Relaxed surfaces of BaLaGa3O7 (Cmm2)

Miller indices refer to the conventional cell with roughly a = 11.7 Å, b = 11.4 Å, c = 5.4 Å. A slab's termination, or an adsorbate's site, needn't be the most stable one. Unless it was free, the lattice is the bulk crystal's, which may come from another functional.

A (311) slab (8 Ba, 24 Ga, 8 La and 56 O atoms), relaxed in r2SCAN with the first 40 atoms held:
96
Lattice="9.8026 0 0 -3.7174 12.1319 0 0 0 28.0556" pbc="T T F"
O 1.677 4.655 11.769
Ga 3.34 0.793 12.132
O 4.031 6.581 12.14
La 1.523 7.114 12.222
O 0.269 11.223 12.226
O 1.521 0.554 12.524
Ga 0.209 3.796 12.523
O 5.188 9.502 12.515
Ba -1.921 9.689 12.624
Ba 7.035 1.583 12.7
Ga 7.452 5.63 12.656
Ga 5.126 7.723 13.025
Ga 1.621 10.308 13.037
O 4.259 1.993 13.105
La 3.693 4.272 13.205
O -0.63 5.298 13.206
O 6.214 4.413 13.321
O 6.899 7.262 13.29
O 0.712 8.878 13.841
O 1.081 3.058 13.98
O 2.685 11.318 14.075
Ga 1.007 1.233 14.176
O 2.304 6.052 14.423
O 9.122 0.605 14.638
O 4.673 7.995 14.809
Ga 6.336 4.133 15.172
O -2.775 9.921 15.18
O 6.983 2.431 15.266
La 4.52 10.453 15.262
O 2.099 0.71 15.556
O 4.517 3.894 15.564
Ga 3.206 7.135 15.563
Ba 4.793 0.897 15.664
Ba 0.229 4.923 15.741
Ga 0.646 8.969 15.696
Ga 8.335 1.516 16.077
O 7.255 5.332 16.145
Ga -1.68 11.063 16.065
La 6.689 7.612 16.245
O 2.367 8.638 16.246
O 1.018 8.593 7.972
Ga 0.935 6.993 8.575
O 5.359 0.602 8.73
O 8.603 1.432 8.716
O -0.537 5.904 8.715
O 7.011 7.822 8.964
O 0.931 3.172 9.263
Ga 7.051 0.794 9.412
La 8.443 3.69 9.381
Ga 6.377 9.44 9.355
O 2.237 6.119 9.484
Ba 0.442 10.444 9.468
Ba 4.83 6.386 9.642
O 4.636 9.175 9.624
Ga 4.628 2.114 9.665
O 3.939 3.842 9.705
O -2.39 10.777 9.824
Ga 2.156 4.301 9.925
Ga -1.501 6.953 9.93
La 0.655 0.958 10.187
O 6.393 2.436 10.236
O 3.146 1.208 10.339
O 7.358 5.581 10.78
O 4.018 11.855 10.795
O -0.326 7.924 10.904
Ga 4.044 10.046 11.149
O -0.712 2.683 11.446
O 2.377 9.385 11.585
O -0.577 7.748 16.261
O 0.125 10.643 16.319
O 7.506 0.072 16.906
O 4.138 6.427 16.976
O -0.458 2.611 17.057
Ga 3.959 4.627 17.227
O 5.205 9.452 17.426
O 2.29 3.96 17.56
O -2.066 11.194 17.924
Ga -0.577 7.431 18.163
La 1.298 1.869 18.338
O 0.135 5.749 18.26
Ga 6.053 10.682 18.335
O 5.203 3.98 18.426
O 7.434 7.336 18.413
O 3.832 1.146 18.457
Ga 7.369 0.123 18.806
Ba 7.835 4.385 18.805
Ga 5.131 2.277 18.874
Ba 3.163 8.12 18.932
La 0.308 10.814 18.902
O 0.485 8.666 18.956
Ga 1.541 4.892 19.167
O 2.476 10.955 19.233
O 6.792 1.799 19.301
O 5.435 12.049 19.291
O 0.665 3.38 19.762
O 2.768 5.942 19.825

A (201) slab (6 Ba, 18 Ga, 6 La and 42 O atoms), relaxed in r2SCAN with the first 27 atoms held:
72
Lattice="9.8026 0 0 -3.0886 9.3033 0 0 0 27.5303" pbc="T T F"
O 0.805 1.222 11.701
O 5.808 8.154 11.701
Ba 7.914 1.363 11.865
O 5.725 2.943 11.99
O 0.6 6.641 12.377
Ga 4.372 1.813 12.457
Ga 6.371 4.582 12.457
O 5.282 0.198 12.75
O 8.19 4.228 12.75
Ba 2.676 5.143 13.253
O -1.769 8.351 13.376
O 3.309 2.428 13.769
O 5.452 5.398 13.769
Ga -0.301 7.292 13.808
O 8.768 0.747 14.356
Ga -1.099 4.33 14.533
Ga 2.258 8.982 14.533
La 1.474 1.223 14.608
La 6.018 7.519 14.608
O 0.589 3.585 14.764
O 3.497 7.615 14.764
O -1.173 6.118 14.944
O 0.538 8.489 14.944
Ga 7.674 1.536 15.566
O 5.9 1.014 15.666
O 7.611 3.384 15.666
Ba 4.917 3.526 15.829
O 8.719 0.782 7.668
Ba -1.904 8.449 8.132
Ga -0.377 2.16 8.635
O 3.671 4.425 8.635
Ga 4.545 8.98 8.635
O 1.316 1.649 8.86
O 5.564 7.535 8.86
Ba 5.505 3.101 9.321
O 1.008 6.347 9.37
O 6.233 0.285 9.476
O 8.407 3.298 9.476
Ga 2.506 5.266 9.647
O -1.147 7.902 10.37
Ga 1.921 2.19 10.588
Ga 5.241 6.791 10.588
O 3.615 1.463 10.754
O 1.599 3.994 10.8
La -0.656 5.311 10.765
O 6.464 5.411 10.754
O 3.427 6.528 10.8
La 1.467 8.253 10.765
Ga -2.222 8.678 11.647
O 2.769 5.076 15.799
O -2.461 8.851 16.267
Ga 1.456 3.96 16.426
Ga 3.415 6.674 16.426
O 2.363 2.358 16.597
O 5.221 6.318 16.597
O 8.056 1.261 17.337
Ba -0.325 7.309 17.416
O 0.24 4.67 17.495
O 2.357 7.604 17.495
Ga 9.548 0.183 17.798
La 5.895 0.308 18.309
La 8.279 3.611 18.309
O 3.655 0.37 18.4
Ga 2.405 1.705 18.426
O 7.514 5.718 18.4
Ga 5.854 6.483 18.426
O 5.86 2.845 18.473
O 0.622 1.472 18.726
O 5.513 8.249 18.726
Ga 4.527 3.807 19.273
O 2.949 3.085 19.48
O 4.716 5.533 19.48

A (010) slab (8 Ba, 24 Ga, 8 La and 56 O atoms), relaxed in r2SCAN:
96
Lattice="10.8397 0 0 0 11.629 0 0 0 27.2729" pbc="T T F"
O 1.552 0 7.795
O 3.935 5.815 7.866
O 1.208 4.25 8.045
O 1.208 7.379 8.045
Ba 0.004 2.042 8.187
Ba 0.004 9.587 8.187
Ga 2.911 4.366 8.314
Ga 2.911 7.263 8.314
Ga 2.469 0 9.327
O 9.343 3.801 9.414
O 9.343 7.828 9.414
O 3.943 3.601 9.556
O 3.943 8.028 9.556
O 9.822 0 9.676
La 10.682 5.815 9.675
O 4.143 0 9.931
Ga 8.102 0 10.022
La 5.422 5.815 10.006
O 1.638 1.484 10.305
O 7.178 1.489 10.346
O 1.638 10.145 10.305
O 7.178 10.14 10.346
Ga 8.228 3.048 10.633
Ga 8.228 8.581 10.633
Ga 2.768 2.855 10.827
Ga 2.768 8.774 10.827
O 7.037 4.406 11.132
O 7.037 7.223 11.132
O 1.687 4.354 11.15
O 1.687 7.275 11.15
La 5.347 0 11.694
La 0.308 0 11.836
Ga 2.51 5.815 11.936
O 4.334 5.815 11.905
Ga 8.001 5.815 11.943
O 9.793 5.815 11.869
O 9.184 2.457 12.109
O 9.184 9.172 12.109
O 3.792 2.289 12.234
O 3.792 9.34 12.234
O 9.281 0 13.46
Ga 8.363 1.619 13.52
Ga 8.363 10.01 13.52
O 1.146 1.451 13.606
Ba 0.028 3.894 13.571
O 1.892 5.815 13.648
O 7.312 5.815 13.625
Ba 0.028 7.735 13.571
O 1.146 10.178 13.606
O 6.566 1.451 13.667
Ba 5.448 3.894 13.702
Ba 5.448 7.735 13.702
O 6.566 10.178 13.667
O 3.861 0 13.812
Ga 2.943 1.619 13.753
Ga 2.943 10.01 13.753
O 9.212 2.289 15.039
O 9.212 9.34 15.039
O 3.765 2.457 15.164
O 3.765 9.172 15.164
Ga 2.582 5.815 15.33
Ga 7.93 5.815 15.337
La 5.728 0 15.437
O 4.373 5.815 15.403
O 9.754 5.815 15.368
La 10.767 0 15.579
O 1.618 4.406 16.141
O 7.106 4.354 16.123
O 1.618 7.223 16.141
O 7.106 7.275 16.123
Ga 8.188 2.855 16.446
Ga 8.188 8.774 16.446
Ga 2.808 3.048 16.64
Ga 2.808 8.581 16.64
O 1.758 1.489 16.927
O 1.758 10.14 16.927
O 7.058 1.484 16.968
O 7.058 10.145 16.968
Ga 2.683 0 17.251
O 9.562 0 17.342
La 0.002 5.815 17.267
O 4.403 0 17.597
La 5.263 5.815 17.597
O 9.362 3.601 17.717
O 9.362 8.028 17.717
Ga 7.889 0 17.946
O 3.923 3.801 17.859
O 3.923 7.828 17.859
Ga 8.331 4.366 18.959
Ga 8.331 7.263 18.959
Ba 5.424 2.042 19.086
Ba 5.424 9.587 19.086
O 6.628 4.25 19.228
O 6.628 7.379 19.228
O 9.354 5.815 19.407
O 6.971 0 19.478
